Relaxed structures: I4/mmm Th2N2Te(101) on Fm-3m NaCl(100)

4 cells of Th2N2Te(101) on 7 of NaCl(100), with [13-1] along [01-3]; the film is strained by +0.8% and −4.7% in the plane and +1.4% along its normal. The learned potential PET-MAD placed the film on the substrate, for up to three pairs of terminations. DFT then relaxed up to 6 Å on each side of the interface, with the rest of the substrate held and the rest of the film rigid, and the same atoms of each slab alone.

The interface (49 Cl, 40 N, 49 Na, 20 Te and 40 Th atoms), relaxed in r2SCAN+rVV10:
198
Lattice="3.9255 7.8509 0 -11.7764 3.9255 0 0 0 51.2" pbc="T T F"
Cl -1.96 1.96 6.769
Cl -9.811 5.886 6.769
Cl -5.885 5.886 6.769
Cl -1.96 5.886 6.769
Cl 1.966 5.886 6.769
Cl -5.885 9.811 6.769
Cl -1.96 9.811 6.769
Na -11.773 3.925 6.875
Na -7.848 3.925 6.875
Na -3.922 3.925 6.875
Na 0.003 3.925 6.875
Na -7.848 7.85 6.875
Na -3.922 7.85 6.875
Na 0.003 7.85 6.875
Na -5.877 1.968 9.583
Na -1.952 1.968 9.583
Cl -11.774 3.925 9.614
Cl -7.848 3.925 9.614
Cl -3.923 3.925 9.614
Cl 0.002 3.925 9.614
Na -9.803 5.893 9.583
Na -5.877 5.893 9.583
Na -1.952 5.893 9.583
Na 1.974 5.893 9.583
Cl -7.848 7.85 9.614
Cl -3.923 7.85 9.614
Cl 0.002 7.85 9.614
Na -5.877 9.819 9.583
Na 0 0 12.382
Cl -5.888 1.963 12.382
Cl -1.963 1.963 12.382
Na -7.851 3.925 12.382
Na -3.926 3.925 12.382
Na 0 3.926 12.382
Cl -9.814 5.888 12.382
Cl -5.888 5.888 12.382
Cl -1.963 5.888 12.382
Cl 1.963 5.888 12.382
Na -7.851 7.851 12.382
Na -3.925 7.851 12.382
Na 0 7.851 12.382
Cl -5.888 9.814 12.382
Cl 0 0 15.157
Na -5.888 1.963 15.157
Na -1.963 1.963 15.157
Cl -7.851 3.925 15.157
Cl -3.926 3.925 15.157
Cl 0 3.926 15.157
Na -9.814 5.888 15.157
Na -5.888 5.888 15.157
Na -1.963 5.888 15.157
Na 1.963 5.888 15.157
Cl -7.851 7.851 15.157
Cl -3.925 7.851 15.157
Cl 0 7.851 15.157
Na -5.888 9.814 15.157
Na 0 0 17.933
Cl -5.888 1.963 17.933
Cl -1.963 1.963 17.933
Na -7.851 3.925 17.933
Na -3.926 3.925 17.933
Na 0 3.926 17.933
Cl -9.814 5.888 17.933
Cl -5.888 5.888 17.933
Cl -1.963 5.888 17.933
Cl 1.963 5.888 17.933
Na -7.851 7.851 17.933
Na -3.925 7.851 17.933
Na 0 7.851 17.933
Cl -5.888 9.814 17.933
Cl -0.004 7.824 20.644
Cl -3.94 3.881 20.737
Cl 0.034 3.909 20.709
Na -5.887 5.802 20.672
Na -1.959 5.757 20.709
Na 1.956 5.841 20.696
Na -9.806 5.892 20.728
Cl -7.82 7.846 20.749
Cl -3.894 7.802 20.657
Cl 3.92 7.841 20.713
Na -5.852 9.816 20.711
Na -5.871 1.969 20.767
Na -1.946 2.015 20.793
Cl -7.847 3.895 20.823
Na -0.018 7.651 23.218
Na -4.024 7.73 23.258
Na -7.684 11.697 23.384
Cl -5.979 5.86 23.467
Na -7.885 7.957 23.489
Cl -5.8 9.767 23.518
Cl -1.939 5.737 23.595
Cl -9.888 6.001 23.581
Cl 2.075 6.012 23.601
Cl -2.018 1.704 23.731
Cl -1.956 9.343 23.85
Na -7.573 3.562 24.086
Na -3.495 3.679 24.962
Na 0.325 4.499 25.012
Th -2.074 7.026 26.344
Th 1.906 7.878 26.294
N -7.676 4.519 26.444
Th -9.891 5.024 26.374
Th -5.999 6.057 26.402
N 0.113 6.462 26.445
N -3.794 5.514 26.487
N -7.676 11.413 26.466
Te -8.677 7.823 27.425
Te -0.809 2.859 27.518
Te -4.655 1.879 27.6
Te -4.707 8.77 27.575
N -9.714 4.357 28.508
N -5.815 5.351 28.513
N -1.892 6.351 28.48
N 2.044 7.289 28.469
Th -7.486 3.777 28.733
Th -3.576 4.782 28.737
Th 0.33 5.755 28.723
Th -7.492 10.652 28.713
Th -2.276 1.022 30.173
Th -10.124 5.936 30.193
Th -6.202 6.931 30.206
Th -2.28 7.915 30.193
N -0.035 0.425 30.471
N -7.889 5.34 30.483
N -3.965 6.324 30.486
N -0.038 7.292 30.476
Te -5.003 2.937 31.465
Te -1.078 3.919 31.465
Te -8.928 8.826 31.465
Te -5.003 9.807 31.465
N -9.998 5.441 32.453
N -6.072 6.422 32.453
N -2.147 7.404 32.453
N 1.778 8.385 32.453
Th -7.774 4.869 32.785
Th -3.849 5.851 32.785
Th 0.077 6.832 32.785
Th -7.774 11.739 32.785
Th -2.576 2.143 34.111
Th 1.35 3.124 34.111
Th -6.501 8.031 34.111
Th -2.576 9.012 34.111
N -0.356 1.572 34.443
N -8.207 6.479 34.443
N -4.281 7.46 34.443
N -0.356 8.441 34.443
Te -9.279 3.094 35.428
Te -5.353 4.076 35.428
Te -1.428 5.057 35.428
Te 2.498 6.039 35.428
N -2.497 1.673 36.415
N -10.348 6.58 36.415
N -6.423 7.561 36.415
N -2.497 8.542 36.415
Th -0.274 1.101 36.747
Th -8.125 6.008 36.747
Th -4.199 6.989 36.747
Th -0.274 7.97 36.747
Th -6.852 2.3 38.074
Th -2.926 3.281 38.074
Th 0.999 4.263 38.074
Th -6.852 9.169 38.074
N -4.631 1.729 38.405
N -0.706 2.71 38.405
N -8.557 7.617 38.405
N -4.632 8.598 38.405
Te -9.629 4.233 39.39
Te -5.704 5.214 39.39
Te -1.778 6.196 39.39
Te 2.147 7.177 39.39
N -2.806 2.802 40.369
N 1.119 3.784 40.369
N -6.732 8.691 40.369
N -2.806 9.672 40.369
Th -0.571 2.185 40.626
Th -8.422 7.092 40.626
Th -4.497 8.073 40.626
Th -0.571 9.054 40.626
Th -7.118 3.36 42.132
Th -3.192 4.341 42.132
Th 0.733 5.323 42.132
Th -7.118 10.229 42.132
N -4.876 2.753 42.376
N -0.95 3.735 42.376
N -8.801 8.641 42.376
N -4.876 9.623 42.376
Te -9.85 5.19 43.37
Te -5.925 6.172 43.37
Te -1.999 7.153 43.37
Te 1.926 8.134 43.37
Th -4.708 2.136 44.45
N -6.902 2.566 44.355
Th -0.783 3.118 44.45
N -2.977 3.547 44.355
N 0.949 4.528 44.355
Th -8.634 8.025 44.45
Th -4.708 9.006 44.45
N -6.902 9.435 44.355

The strained slab of I4/mmm Th2N2Te(101) alone (40 N, 20 Te and 40 Th atoms), relaxed in r2SCAN+rVV10:
100
Lattice="3.9255 7.8509 0 -11.7764 3.9255 0 0 0 32" pbc="T T F"
Th -9.863 4.922 6.956
Th -5.937 5.903 6.956
Th -2.012 6.884 6.956
Th 1.914 7.866 6.956
N -7.664 4.471 7.074
N -3.739 5.452 7.074
N 0.187 6.433 7.073
N -7.664 11.34 7.074
Te -4.684 1.794 8.111
Te -0.758 2.775 8.111
Te -8.609 7.682 8.111
Te -4.684 8.663 8.111
N -9.693 4.278 9.045
N -5.767 5.26 9.045
N -1.842 6.241 9.045
N 2.084 7.222 9.045
Th -7.455 3.684 9.288
Th -3.529 4.665 9.288
Th 0.396 5.647 9.288
Th -7.455 10.553 9.288
Th -2.235 0.943 10.763
Th -10.086 5.85 10.763
Th -6.16 6.831 10.763
Th -2.235 7.813 10.763
N 0.006 0.327 11.042
N -7.845 5.234 11.042
N -3.92 6.216 11.042
N 0.006 7.197 11.042
Te -4.958 2.836 12.032
Te -1.032 3.817 12.032
Te -8.883 8.724 12.032
Te -4.958 9.705 12.032
N -9.953 5.339 13.02
N -6.027 6.321 13.02
N -2.102 7.302 13.02
N 1.824 8.284 13.02
Th -7.729 4.768 13.352
Th -3.804 5.749 13.352
Th 0.122 6.73 13.352
Th -7.729 11.637 13.352
Th -2.53 2.041 14.678
Th 1.395 3.023 14.678
Th -6.456 7.929 14.678
Th -2.531 8.911 14.678
N -0.311 1.47 15.01
N -8.161 6.377 15.01
N -4.236 7.358 15.01
N -0.311 8.34 15.01
Te -5.308 3.974 15.995
Te -1.383 4.956 15.995
Te 2.543 5.937 15.995
Te -5.308 10.844 15.995
N -2.452 1.571 16.982
N -10.303 6.478 16.982
N -6.377 7.459 16.982
N -2.452 8.441 16.982
Th -0.228 0.999 17.314
Th -8.079 5.906 17.314
Th -4.154 6.887 17.314
Th -0.228 7.869 17.314
Th -2.881 3.18 18.64
Th 1.045 4.161 18.64
Th -6.806 9.068 18.64
Th -2.881 10.049 18.64
N -4.586 1.627 18.972
N -0.661 2.609 18.972
N -8.512 7.515 18.972
N -4.586 8.497 18.972
Te -9.584 4.131 19.957
Te -5.658 5.113 19.957
Te -1.733 6.094 19.957
Te 2.193 7.076 19.957
N -2.761 2.701 20.936
N 1.165 3.682 20.936
N -6.686 8.589 20.936
N -2.761 9.57 20.936
Th -0.526 2.083 21.193
Th -8.377 6.99 21.193
Th -4.451 7.971 21.193
Th -0.526 8.953 21.193
Th -7.072 3.258 22.698
Th -3.147 4.24 22.698
Th 0.778 5.221 22.698
Th -7.072 10.128 22.698
N -4.831 2.652 22.943
N -0.905 3.633 22.943
N -8.756 8.54 22.943
N -4.831 9.521 22.943
Te -9.805 5.088 23.937
Te -5.879 6.07 23.937
Te -1.954 7.051 23.937
Te 1.972 8.033 23.937
N -6.857 2.464 24.922
N -2.932 3.445 24.922
N 0.994 4.427 24.922
N -6.857 9.334 24.922
Th -4.663 2.035 25.017
Th -0.738 3.016 25.017
Th -8.588 7.923 25.017
Th -4.663 8.904 25.017
